Relaxed surfaces of Co2OsGe2As4 (P21/c)

Miller indices refer to the conventional cell with roughly a = 8.7 Å, b = 6.0 Å, c = 6.2 Å, beta = 118.0°. A slab's termination, or an adsorbate's site, needn't be the most stable one. Unless it was free, the lattice is the bulk crystal's, which may come from another functional.

A (100) slab (16 As, 8 Co, 8 Ge and 4 Os atoms), relaxed in RPBE with the first 18 atoms held:
36
Lattice="6.1665 0 0 0 6.2501 0 0 0 28.0448" pbc="T T F"
Ge 0.968 1.953 6.067
Ge 2.115 5.078 6.067
Co 3.109 2.897 6.531
Co 6.141 6.023 6.531
As 3.909 0.686 6.628
As 5.341 3.811 6.628
As 0.804 0.642 8.482
As 2.279 3.767 8.482
Co 3.029 1.505 8.852
Co 0.055 4.63 8.852
Ge 5.239 2.406 9.244
Ge 4.011 5.531 9.244
As 2.259 2.4 10.996
As 0.824 5.525 10.996
Os 3.083 0.118 11.457
Os 0 3.243 11.457
As 5.343 0.961 11.919
As 3.907 4.086 11.919
Ge 2.182 0.993 13.629
Ge 0.901 4.118 13.629
Co 6.119 1.827 14.061
Co 3.131 4.952 14.061
As 3.866 2.718 14.517
As 5.384 5.843 14.517
As 0.796 2.788 16.108
As 2.287 5.913 16.108
Co 0.097 0.601 16.513
Co 2.986 3.726 16.513
Ge 4.014 1.398 16.941
Ge 5.235 4.523 16.941
As 0.857 1.399 18.86
As 2.227 4.524 18.86
Os 3.153 2.274 19.013
Os 6.097 5.399 19.013
As 3.919 0.03 19.532
As 5.331 3.155 19.532

A (100) slab with H added as an adsorbate (16 As, 8 Co, 8 Ge, 1 H and 4 Os atoms), relaxed in RPBE with the first 18 atoms held:
37
Lattice="6.1665 0 0 0 6.2501 0 0 0 28.0448" pbc="T T F"
Ge 0.968 1.953 6.067
Ge 2.115 5.078 6.067
Co 3.109 2.897 6.531
Co 6.141 6.023 6.531
As 3.909 0.686 6.628
As 5.341 3.811 6.628
As 0.804 0.642 8.482
As 2.279 3.767 8.482
Co 3.029 1.505 8.852
Co 0.055 4.63 8.852
Ge 5.239 2.406 9.244
Ge 4.011 5.531 9.244
As 2.259 2.4 10.996
As 0.824 5.525 10.996
Os 3.083 0.118 11.457
Os 0 3.243 11.457
As 5.343 0.961 11.919
As 3.907 4.086 11.919
Ge 2.173 0.989 13.63
Ge 0.896 4.124 13.628
Co 6.115 1.828 14.055
Co 3.128 4.953 14.068
As 3.868 2.725 14.491
As 5.38 5.844 14.519
As 0.813 2.778 16.103
As 2.313 5.906 16.134
Co 0.111 0.598 16.505
Co 3.014 3.68 16.509
Ge 5.249 4.499 16.916
Ge 4.043 1.398 16.953
As 0.83 1.449 18.858
As 2.203 4.559 18.899
Os 6.081 5.442 18.981
Os 3.102 2.349 19.132
As 3.922 0.076 19.427
As 5.32 3.22 19.525
H 2.737 2.369 20.738

A (100) slab with H added as an adsorbate (16 As, 8 Co, 8 Ge, 1 H and 4 Os atoms), relaxed in RPBE with the first 18 atoms held:
37
Lattice="6.1665 0 0 0 6.2501 0 0 0 28.0448" pbc="T T F"
As 3.917 0.037 6.02
As 5.333 3.162 6.02
Os 3.153 2.283 6.54
Os 6.097 5.408 6.54
As 0.857 1.407 6.7
As 2.226 4.532 6.7
Ge 4.014 1.41 8.611
Ge 5.236 4.535 8.611
Co 0.096 0.614 9.04
Co 2.987 3.739 9.04
As 0.795 2.805 9.456
As 2.288 5.93 9.456
As 3.879 2.719 11.033
As 5.371 5.844 11.033
Co 6.112 1.829 11.48
Co 3.137 4.954 11.48
Ge 2.177 1.012 11.919
Ge 0.906 4.138 11.919
As 5.34 0.985 13.639
As 3.909 4.108 13.635
Os 3.083 0.131 14.084
Os 0 3.258 14.091
As 2.264 2.409 14.528
As 0.818 5.536 14.537
Ge 5.249 2.426 16.314
Ge 4.016 5.555 16.3
Co 3.043 1.529 16.684
Co 0.056 4.667 16.711
As 2.277 3.782 17.036
As 0.819 0.677 17.063
As 3.902 0.715 18.895
As 5.308 3.848 18.943
Co 3.092 2.933 19.009
Co 6.142 6.015 19.077
Ge 0.949 1.989 19.433
Ge 2.137 5.106 19.429
H 5.958 6.041 20.566

A (100) slab with S added as an adsorbate (16 As, 8 Co, 8 Ge, 4 Os and 1 S atoms), relaxed in RPBE with the first 18 atoms held:
37
Lattice="6.1665 0 0 0 6.2501 0 0 0 28.0448" pbc="T T F"
As 3.917 0.037 6.02
As 5.333 3.162 6.02
Os 3.153 2.283 6.54
Os 6.097 5.408 6.54
As 0.857 1.407 6.7
As 2.226 4.532 6.7
Ge 4.014 1.41 8.611
Ge 5.236 4.535 8.611
Co 0.096 0.614 9.04
Co 2.987 3.739 9.04
As 0.795 2.805 9.456
As 2.288 5.93 9.456
As 3.879 2.719 11.033
As 5.371 5.844 11.033
Co 6.112 1.829 11.48
Co 3.137 4.954 11.48
Ge 2.177 1.012 11.919
Ge 0.906 4.138 11.919
As 5.343 0.983 13.638
As 3.911 4.111 13.628
Os 3.084 0.134 14.091
Os 0.001 3.263 14.086
As 2.267 2.42 14.529
As 0.817 5.539 14.563
Ge 5.262 2.398 16.29
Ge 4.009 5.531 16.293
Co 3.047 1.531 16.664
Co 0.05 4.621 16.718
As 0.816 0.671 17.102
As 2.27 3.755 17.054
As 3.873 0.719 18.815
As 5.28 3.812 18.898
Co 3.084 2.929 19.036
Co 6.097 5.974 18.993
Ge 0.949 1.998 19.61
Ge 2.195 5.174 19.575
S 0.728 0.135 21.072

A (100) slab with S added as an adsorbate (16 As, 8 Co, 8 Ge, 4 Os and 1 S atoms), relaxed in RPBE with the first 18 atoms held:
37
Lattice="6.1665 0 0 0 6.2501 0 0 0 28.0448" pbc="T T F"
Ge 0.968 1.953 6.067
Ge 2.115 5.078 6.067
Co 3.109 2.897 6.531
Co 6.141 6.023 6.531
As 3.909 0.686 6.628
As 5.341 3.811 6.628
As 0.804 0.642 8.482
As 2.279 3.767 8.482
Co 3.029 1.505 8.852
Co 0.055 4.63 8.852
Ge 5.239 2.406 9.244
Ge 4.011 5.531 9.244
As 2.259 2.4 10.996
As 0.824 5.525 10.996
Os 3.083 0.118 11.457
Os 0 3.243 11.457
As 5.343 0.961 11.919
As 3.907 4.086 11.919
Ge 2.187 0.986 13.634
Ge 0.902 4.127 13.622
Co 6.12 1.816 14.053
Co 3.136 4.949 14.062
As 3.878 2.704 14.515
As 5.373 5.839 14.522
As 0.821 2.778 16.071
As 2.311 5.905 16.133
Co 0.087 0.596 16.528
Co 3.016 3.689 16.499
Ge 5.263 4.486 16.917
Ge 3.99 1.409 17.025
As 0.792 1.377 18.734
As 2.2 4.427 18.809
Os 6.127 5.326 18.997
Os 3.121 2.221 19.198
As 5.335 3.114 19.541
As 3.893 6.082 19.591
S 3.005 1.017 21.248
